Relaxed structures: P63/mmc Re(0001) on P212121 ZnO2H2(010)

6 cells of Re(0001) on 1 of ZnO2H2(010), with [1-100] along [100]; the film is strained by +2.3% and +0.0% in the plane and −0.6% along its normal. The learned potential PET-MAD placed the film on the substrate, for up to three pairs of terminations. DFT then relaxed up to 6 Å on each side of the interface, with the rest of the substrate held and the rest of the film rigid, and the same atoms of each slab alone.

The interface (H32O32Re36Zn16), relaxed in r2SCAN+rVV10:
116
Lattice="4.7653 0 0 0 8.4403 0 0 0 46.08" pbc="T T F"
H 4.586 7.042 7.01
O 0.557 7.771 6.968
H 0.726 3.184 7.297
O 3.407 6.152 7.277
Zn 4.525 0.864 7.561
O 0.715 2.485 7.959
H 3.699 5.561 7.989
Zn 2.076 7.241 8.024
H 2.211 1.429 8.172
O 2.829 0.707 8.392
O 4.259 4.916 9.644
H 0.2 5.606 9.705
Zn 0.348 3.214 9.775
O 1.583 6.587 9.841
H 3.507 1.29 9.904
H 1.224 7.209 10.509
O 3.945 1.865 10.572
H 2.595 2.888 10.822
Zn 2.729 5.316 10.775
O 1.87 3.548 10.934
O 0.543 7.751 12.107
H 4.586 7.078 12.23
Zn 4.421 1.046 12.262
H 1.215 2.943 12.406
O 3.245 6.095 12.473
O 0.863 2.345 13.117
H 3.598 5.497 13.184
Zn 2.039 7.394 13.328
H 2.203 1.362 13.36
O 2.926 0.689 13.483
O 4.222 4.909 14.636
Zn 0.344 3.174 14.791
H 0.179 5.582 14.759
H 3.55 1.277 14.935
O 1.52 6.565 15.002
O 3.903 1.875 15.646
H 1.167 7.163 15.713
H 2.562 2.858 15.889
Zn 2.727 5.266 15.857
O 1.839 3.531 16.012
O 0.543 7.751 17.165
Zn 4.421 1.046 17.321
H 4.586 7.078 17.288
H 1.215 2.943 17.464
O 3.245 6.095 17.532
O 0.863 2.345 18.175
H 3.598 5.497 18.243
H 2.203 1.362 18.419
Zn 2.039 7.394 18.386
O 2.926 0.689 18.541
O 4.222 4.909 19.694
Zn 0.344 3.174 19.85
H 0.179 5.582 19.817
H 3.55 1.277 19.993
O 1.52 6.565 20.061
O 3.903 1.875 20.704
H 1.167 7.163 20.772
H 2.562 2.858 20.948
Zn 2.727 5.266 20.915
O 1.843 3.533 21.068
O 0.564 7.803 22.215
H 4.624 7.12 22.342
Zn 4.412 1.077 22.399
H 1.211 2.95 22.558
O 3.257 6.134 22.559
O 0.847 2.363 23.267
H 3.576 5.539 23.281
Zn 2.08 7.454 23.399
H 2.275 1.379 23.602
O 2.988 0.705 23.69
O 4.163 4.936 24.75
Zn 0.297 3.215 24.898
H 0.141 5.585 24.851
O 1.501 6.563 25.043
H 3.733 1.214 25.561
H 1.181 7.197 25.711
H 2.608 2.897 25.874
O 3.992 2.032 26.02
O 1.863 3.536 26.024
Zn 2.789 5.429 26.062
Re 4.12 2.085 28.185
Re 1.733 3.546 28.212
Re 1.736 0.7 28.313
Re 4.171 4.978 28.301
Re 1.748 6.404 28.294
Re 4.139 7.721 28.281
Re 2.538 2.152 30.33
Re 0.161 3.51 30.345
Re 2.532 4.936 30.341
Re 0.142 0.744 30.351
Re 0.145 6.348 30.379
Re 2.538 7.768 30.372
Re 1.738 0.728 32.646
Re 4.115 2.132 32.649
Re 1.735 3.541 32.645
Re 4.122 4.942 32.644
Re 1.742 6.351 32.653
Re 4.123 7.759 32.658
Re 0.129 0.726 34.796
Re 2.512 2.133 34.796
Re 0.129 3.54 34.796
Re 2.512 4.947 34.796
Re 0.129 6.353 34.796
Re 2.512 7.76 34.796
Re 1.725 0.73 37.047
Re 4.108 2.136 37.047
Re 1.725 3.543 37.047
Re 4.108 4.95 37.047
Re 1.725 6.356 37.047
Re 4.108 7.763 37.047
Re 0.121 0.73 39.138
Re 2.504 2.137 39.138
Re 0.121 3.544 39.138
Re 2.504 4.95 39.138
Re 0.121 6.357 39.138
Re 2.504 7.764 39.138

The strained slab of P63/mmc Re(0001) alone (Re36), relaxed in r2SCAN+rVV10:
36
Lattice="4.7653 0 0 0 8.4403 0 0 0 24" pbc="T T F"
Re 1.792 0.739 6.579
Re 4.175 2.146 6.579
Re 1.792 3.552 6.579
Re 4.175 4.959 6.579
Re 1.792 6.366 6.579
Re 4.175 7.773 6.579
Re 0.192 0.739 8.653
Re 2.575 2.146 8.653
Re 0.192 3.553 8.653
Re 2.575 4.96 8.653
Re 0.192 6.366 8.653
Re 2.575 7.773 8.653
Re 1.778 0.74 10.946
Re 4.161 2.146 10.946
Re 1.778 3.553 10.946
Re 4.161 4.96 10.946
Re 1.778 6.366 10.946
Re 4.161 7.773 10.946
Re 0.171 0.739 13.093
Re 2.553 2.146 13.093
Re 0.171 3.552 13.093
Re 2.553 4.959 13.093
Re 0.171 6.366 13.093
Re 2.553 7.773 13.093
Re 1.767 0.742 15.345
Re 4.149 2.149 15.345
Re 1.767 3.556 15.345
Re 4.149 4.962 15.345
Re 1.767 6.369 15.345
Re 4.149 7.776 15.345
Re 0.163 0.743 17.436
Re 2.546 2.15 17.436
Re 0.163 3.556 17.436
Re 2.546 4.963 17.436
Re 0.163 6.37 17.436
Re 2.546 7.777 17.436
